Relaxed structures from a DFT study of Hg at the Σ5 (210)[001] symmetric tilt grain boundary in fcc Al

They can include metastable forms and reference structures, such as a clean host or a free molecule. Learned potentials proposed many of the starting structures, and made any amorphous part.

A slab (Al160Hg), relaxed in r2SCAN with the first 25 atoms held:
161
Lattice="9.9866 4.4662 0 0 8.9323 0 0 0 40.95" pbc="T T F"
Al 3.992 1.818 18.054
Al 1.994 6.284 18.054
Al 5.989 6.284 18.054
Al 9.984 6.283 18.054
Al 7.986 10.75 18.054
Al 1.994 3.62 18.771
Al 5.989 3.62 18.771
Al 3.992 8.086 18.771
Al 7.986 8.086 18.771
Al 9.984 12.552 18.771
Al 1.994 0.985 20.053
Al 3.992 5.451 20.053
Al 7.986 5.451 20.053
Al 5.989 9.917 20.053
Al 9.984 9.917 20.053
Al 1.994 3.634 21.32
Al 5.989 3.634 21.32
Al 3.992 8.1 21.32
Al 7.986 8.1 21.32
Al 9.984 12.566 21.32
Al 3.992 1.835 22.014
Al 1.994 6.3 22.014
Al 5.989 6.3 22.014
Al 9.984 6.3 22.014
Al 7.986 10.767 22.014
Hg 1.995 8.044 5.41
Al 0.048 0.932 6.425
Al 3.945 9.866 6.425
Al 2 5.414 6.457
Al 6.011 5.391 6.474
Al 7.967 9.856 6.476
Al 5.978 2.72 7.14
Al 8.008 7.186 7.141
Al 2.001 2.767 7.177
Al 4.07 7.17 7.234
Al 9.914 11.637 7.235
Al 8.008 4.484 8.136
Al 5.972 8.95 8.138
Al 4.002 4.495 8.155
Al 9.977 8.962 8.153
Al 1.997 8.98 8.266
Al 4.003 1.826 9.043
Al 9.978 6.292 9.041
Al 1.996 6.296 9.05
Al 6.021 6.278 9.071
Al 7.958 10.742 9.071
Al 1.994 3.568 9.933
Al 5.995 3.571 9.943
Al 7.983 8.036 9.942
Al 4.005 8.025 9.967
Al 9.975 12.491 9.966
Al 7.996 5.346 10.839
Al 3.996 5.351 10.836
Al 5.985 9.812 10.84
Al 9.985 9.815 10.838
Al 1.997 0.903 10.87
Al 4.001 2.675 11.726
Al 1.998 7.139 11.738
Al 5.996 7.138 11.745
Al 9.983 7.141 11.726
Al 7.986 11.604 11.743
Al 1.995 4.469 12.627
Al 5.99 4.466 12.633
Al 9.982 4.469 12.639
Al 3.995 8.936 12.64
Al 7.988 8.928 12.632
Al 1.993 1.804 13.542
Al 3.991 6.261 13.54
Al 7.987 6.26 13.537
Al 5.987 10.728 13.537
Al 9.983 10.727 13.539
Al 3.994 3.598 14.436
Al 7.985 3.597 14.439
Al 1.993 8.064 14.433
Al 5.991 8.063 14.44
Al 9.981 8.064 14.436
Al 1.994 5.39 15.327
Al 5.99 5.39 15.328
Al 9.983 5.389 15.328
Al 3.992 9.857 15.328
Al 7.984 9.856 15.327
Al 1.996 2.7 16.188
Al 5.989 2.698 16.188
Al 3.992 7.165 16.185
Al 7.989 7.163 16.187
Al 9.985 11.631 16.184
Al 3.991 4.516 17.128
Al 7.988 4.517 17.131
Al 1.995 8.982 17.129
Al 5.988 8.983 17.129
Al 9.982 8.981 17.128
Al 3.991 4.535 22.956
Al 7.987 4.533 22.956
Al 1.994 9 22.954
Al 5.988 8.999 22.956
Al 9.984 9 22.956
Al 1.995 2.712 23.894
Al 5.989 2.713 23.894
Al 3.991 7.179 23.895
Al 7.986 7.179 23.893
Al 9.984 11.645 23.893
Al 1.99 5.408 24.753
Al 5.984 5.409 24.754
Al 9.979 5.408 24.754
Al 3.987 9.874 24.753
Al 7.981 9.874 24.753
Al 9.981 8.084 25.65
Al 3.989 3.618 25.65
Al 7.984 3.617 25.65
Al 1.992 8.083 25.65
Al 5.986 8.084 25.65
Al 1.995 1.813 26.545
Al 3.992 6.281 26.545
Al 7.986 6.28 26.544
Al 5.99 10.746 26.544
Al 9.983 10.747 26.544
Al 1.991 4.488 27.438
Al 5.986 4.488 27.439
Al 9.98 4.488 27.438
Al 3.989 8.954 27.438
Al 7.984 8.954 27.438
Al 3.99 2.693 28.343
Al 1.993 7.159 28.342
Al 5.987 7.16 28.342
Al 9.982 7.16 28.341
Al 7.985 11.625 28.342
Al 1.991 0.898 29.234
Al 3.988 5.365 29.234
Al 7.983 5.365 29.234
Al 5.985 9.831 29.234
Al 9.981 9.831 29.234
Al 1.992 3.577 30.128
Al 5.986 3.577 30.129
Al 3.988 8.043 30.129
Al 7.984 8.043 30.129
Al 9.981 12.51 30.129
Al 3.985 1.795 31.028
Al 1.988 6.261 31.028
Al 5.983 6.262 31.027
Al 9.978 6.262 31.027
Al 7.981 10.727 31.027
Al 3.985 4.522 31.914
Al 7.979 4.523 31.914
Al 1.987 8.989 31.916
Al 5.982 8.989 31.914
Al 9.977 8.989 31.914
Al 1.987 2.726 32.807
Al 5.981 2.726 32.807
Al 3.983 7.192 32.807
Al 7.979 7.192 32.807
Al 9.976 11.659 32.806
Al 1.985 5.437 33.814
Al 5.981 5.436 33.812
Al 9.976 5.437 33.814
Al 3.982 9.903 33.816
Al 7.979 9.902 33.814
Al 3.987 3.639 34.493
Al 7.981 3.639 34.493
Al 1.988 8.105 34.494
Al 5.982 8.106 34.493
Al 9.978 8.107 34.493

A slab (Al159Hg), relaxed in r2SCAN with the first 25 atoms held:
160
Lattice="9.9866 4.4662 0 0 8.9323 0 0 0 40.95" pbc="T T F"
Al 3.992 1.818 18.054
Al 1.994 6.284 18.054
Al 5.989 6.284 18.054
Al 9.984 6.283 18.054
Al 7.986 10.75 18.054
Al 1.994 3.62 18.771
Al 5.989 3.62 18.771
Al 3.992 8.086 18.771
Al 7.986 8.086 18.771
Al 9.984 12.552 18.771
Al 1.994 0.985 20.053
Al 3.992 5.451 20.053
Al 7.986 5.451 20.053
Al 5.989 9.917 20.053
Al 9.984 9.917 20.053
Al 1.994 3.634 21.32
Al 5.989 3.634 21.32
Al 3.992 8.1 21.32
Al 7.986 8.1 21.32
Al 9.984 12.566 21.32
Al 3.992 1.835 22.014
Al 1.994 6.3 22.014
Al 5.989 6.3 22.014
Al 9.984 6.3 22.014
Al 7.986 10.767 22.014
Hg 9.982 5.399 6.222
Al 2.015 5.409 6.478
Al 5.991 5.419 6.477
Al 3.999 9.886 6.476
Al 7.978 9.878 6.476
Al 5.997 2.747 7.157
Al 2.022 2.754 7.167
Al 0.008 7.167 7.155
Al 4.003 7.215 7.157
Al 7.97 7.223 7.171
Al 0.001 4.494 8.157
Al 4.002 4.502 8.175
Al 7.976 4.498 8.169
Al 2.015 8.964 8.17
Al 5.988 8.97 8.172
Al 0 1.84 9.052
Al 4.006 1.84 9.066
Al 2.001 6.298 9.058
Al 5.983 6.304 9.064
Al 7.991 10.765 9.058
Al 1.999 3.576 9.947
Al 5.992 3.575 9.948
Al 3.993 8.043 9.95
Al 7.987 8.044 9.945
Al 0 8.053 9.919
Al 0.002 5.36 10.839
Al 3.995 5.356 10.849
Al 7.986 5.359 10.848
Al 2.006 9.827 10.847
Al 5.996 9.822 10.847
Al 0.003 2.677 11.725
Al 4 2.678 11.739
Al 1.997 7.146 11.733
Al 5.991 7.145 11.742
Al 7.996 11.613 11.729
Al 1.994 4.468 12.633
Al 5.994 4.468 12.633
Al 9.985 4.47 12.622
Al 3.994 8.933 12.631
Al 7.993 8.933 12.633
Al 1.989 1.799 13.536
Al 3.99 6.265 13.536
Al 7.989 6.266 13.535
Al 5.989 10.731 13.538
Al 9.982 10.734 13.532
Al 3.99 3.599 14.438
Al 7.987 3.597 14.436
Al 1.993 8.065 14.437
Al 5.991 8.064 14.439
Al 9.983 8.065 14.436
Al 1.993 5.393 15.331
Al 5.991 5.392 15.327
Al 9.983 5.391 15.327
Al 3.991 9.858 15.327
Al 7.988 9.858 15.331
Al 1.996 2.7 16.188
Al 5.989 2.699 16.188
Al 3.994 7.165 16.185
Al 7.988 7.164 16.187
Al 9.985 11.632 16.186
Al 3.992 4.516 17.13
Al 7.986 4.516 17.13
Al 1.994 8.983 17.128
Al 5.987 8.982 17.128
Al 9.983 8.982 17.126
Al 3.991 4.533 22.956
Al 7.986 4.533 22.956
Al 1.994 8.999 22.955
Al 5.989 8.999 22.957
Al 9.983 8.999 22.957
Al 1.994 2.711 23.893
Al 5.988 2.711 23.894
Al 3.991 7.178 23.893
Al 7.986 7.178 23.894
Al 9.983 11.643 23.894
Al 1.989 5.407 24.753
Al 5.984 5.407 24.753
Al 9.979 5.407 24.753
Al 3.986 9.873 24.754
Al 7.981 9.873 24.753
Al 3.989 3.616 25.65
Al 7.983 3.616 25.65
Al 1.991 8.082 25.65
Al 5.986 8.083 25.651
Al 9.981 8.082 25.651
Al 1.995 1.813 26.544
Al 3.992 6.279 26.544
Al 7.987 6.279 26.545
Al 5.989 10.745 26.545
Al 9.984 10.745 26.545
Al 1.99 4.487 27.438
Al 5.985 4.486 27.438
Al 9.98 4.487 27.438
Al 3.988 8.953 27.438
Al 7.983 8.953 27.438
Al 3.989 2.692 28.341
Al 1.992 7.158 28.342
Al 5.987 7.158 28.342
Al 9.981 7.158 28.342
Al 7.984 11.624 28.342
Al 1.99 0.897 29.234
Al 3.987 5.363 29.234
Al 7.982 5.363 29.234
Al 5.985 9.83 29.234
Al 9.979 9.83 29.234
Al 1.99 3.576 30.129
Al 5.985 3.576 30.129
Al 3.988 8.042 30.129
Al 7.982 8.042 30.128
Al 9.98 12.508 30.129
Al 3.984 1.794 31.027
Al 1.987 6.26 31.027
Al 5.981 6.26 31.027
Al 9.976 6.26 31.027
Al 7.979 10.726 31.027
Al 3.983 4.521 31.915
Al 7.978 4.521 31.914
Al 1.986 8.987 31.915
Al 5.98 8.988 31.915
Al 9.975 8.988 31.914
Al 1.985 2.725 32.807
Al 5.98 2.725 32.807
Al 3.982 7.191 32.807
Al 7.977 7.191 32.806
Al 9.974 11.657 32.807
Al 1.984 5.435 33.814
Al 5.978 5.435 33.814
Al 9.973 5.436 33.814
Al 3.981 9.901 33.814
Al 7.976 9.902 33.814
Al 3.984 3.638 34.494
Al 7.979 3.639 34.493
Al 1.987 8.105 34.494
Al 5.982 8.104 34.494
Al 9.975 8.105 34.494

A slab (Al159Hg), relaxed in r2SCAN with the first 25 atoms held:
160
Lattice="9.9866 4.4662 0 0 8.9323 0 0 0 40.95" pbc="T T F"
Al 3.992 1.818 18.054
Al 1.994 6.284 18.054
Al 5.989 6.284 18.054
Al 9.984 6.283 18.054
Al 7.986 10.75 18.054
Al 1.994 3.62 18.771
Al 5.989 3.62 18.771
Al 3.992 8.086 18.771
Al 7.986 8.086 18.771
Al 9.984 12.552 18.771
Al 1.994 0.985 20.053
Al 3.992 5.451 20.053
Al 7.986 5.451 20.053
Al 5.989 9.917 20.053
Al 9.984 9.917 20.053
Al 1.994 3.634 21.32
Al 5.989 3.634 21.32
Al 3.992 8.1 21.32
Al 7.986 8.1 21.32
Al 9.984 12.566 21.32
Al 3.992 1.835 22.014
Al 1.994 6.3 22.014
Al 5.989 6.3 22.014
Al 9.984 6.3 22.014
Al 7.986 10.767 22.014
Al 0.004 0.953 6.478
Al 2.001 5.419 6.479
Al 5.995 5.42 6.478
Al 3.997 9.885 6.478
Al 7.991 9.886 6.478
Al 2.003 2.746 7.156
Al 5.998 2.747 7.156
Al 0.006 7.213 7.156
Al 4.001 7.213 7.156
Al 7.995 7.213 7.156
Al 0.002 4.5 8.162
Al 3.997 4.5 8.162
Al 7.992 4.5 8.162
Al 2 8.966 8.163
Al 5.994 8.966 8.163
Al 0.002 1.833 9.058
Al 3.996 1.832 9.057
Al 1.999 6.299 9.058
Al 5.994 6.298 9.058
Al 7.991 10.765 9.057
Al 1.998 3.571 9.944
Al 5.993 3.571 9.944
Al 0.001 8.037 9.944
Al 3.995 8.037 9.944
Al 7.99 8.037 9.944
Al 0.003 5.353 10.843
Al 3.997 5.353 10.843
Al 7.992 5.353 10.843
Al 2 9.819 10.843
Al 5.994 9.819 10.843
Al 0.003 2.674 11.734
Al 3.998 2.675 11.733
Al 2 7.141 11.734
Al 5.994 7.141 11.734
Al 7.992 11.607 11.734
Al 0 -0.001 12.632
Al 1.997 4.466 12.632
Al 5.992 4.466 12.632
Al 3.994 8.932 12.632
Al 7.989 8.931 12.632
Al 1.994 1.796 13.537
Al 3.992 6.263 13.537
Al 7.986 6.263 13.537
Al 5.989 10.729 13.537
Al 9.984 10.729 13.537
Al 3.993 3.597 14.437
Al 7.987 3.597 14.436
Al 1.995 8.063 14.437
Al 5.99 8.063 14.437
Al 9.985 8.062 14.437
Al 1.995 5.391 15.328
Al 5.989 5.391 15.328
Al 9.984 5.391 15.327
Al 3.992 9.857 15.327
Al 7.987 9.857 15.328
Al 1.996 2.698 16.187
Al 5.99 2.699 16.187
Al 3.993 7.165 16.186
Al 7.988 7.165 16.186
Al 9.985 11.631 16.186
Al 3.991 4.517 17.13
Al 7.986 4.516 17.129
Al 1.994 8.982 17.129
Al 5.988 8.982 17.129
Al 9.983 8.982 17.129
Al 3.991 4.534 22.957
Al 7.985 4.532 22.957
Al 1.994 8.999 22.955
Al 5.989 8.999 22.955
Al 9.982 8.998 22.957
Al 1.993 2.712 23.895
Al 5.987 2.712 23.895
Al 3.992 7.178 23.894
Al 7.985 7.177 23.894
Al 9.983 11.643 23.896
Al 1.989 5.408 24.752
Al 5.983 5.406 24.753
Al 9.978 5.406 24.754
Al 3.986 9.873 24.755
Al 7.981 9.872 24.753
Al 7.984 3.616 25.647
Al 1.989 8.083 25.647
Al 3.987 3.616 25.652
Al 5.987 8.083 25.651
Al 9.979 8.081 25.652
Al 1.991 1.813 26.546
Al 3.989 6.28 26.544
Al 7.986 6.277 26.546
Al 5.989 10.745 26.542
Al 9.983 10.745 26.545
Al 1.985 4.487 27.439
Al 5.985 4.486 27.437
Al 9.978 4.488 27.444
Al 3.986 8.951 27.439
Al 7.986 8.953 27.441
Al 3.987 2.69 28.343
Al 1.986 7.157 28.341
Al 5.987 7.157 28.342
Al 7.985 11.622 28.341
Al 9.98 7.159 28.353
Al 1.985 0.899 29.236
Al 3.989 5.364 29.228
Al 7.985 5.366 29.239
Al 5.98 9.83 29.227
Al 9.98 9.829 29.244
Al 1.995 3.58 30.125
Al 5.986 3.575 30.125
Al 3.984 8.04 30.124
Al 7.977 8.043 30.125
Al 9.978 12.511 30.134
Al 3.981 1.793 31.021
Al 1.986 6.261 31.024
Al 5.982 6.259 31.024
Al 7.975 10.727 31.027
Al 9.975 6.272 31.053
Al 3.992 4.524 31.907
Al 7.976 4.516 31.915
Al 1.984 8.982 31.915
Al 5.968 8.988 31.908
Al 9.972 8.988 31.924
Al 2 2.717 32.797
Al 5.973 2.723 32.796
Al 3.986 7.188 32.794
Al 7.961 7.185 32.801
Al 9.973 11.644 32.813
Al 2.001 5.437 33.804
Al 5.977 5.43 33.813
Al 9.973 5.381 33.818
Al 3.982 9.897 33.814
Al 7.953 9.904 33.798
Al 3.985 3.632 34.496
Al 7.963 3.623 34.498
Al 2.001 8.087 34.495
Al 5.977 8.1 34.496
Hg 9.975 8.069 34.757
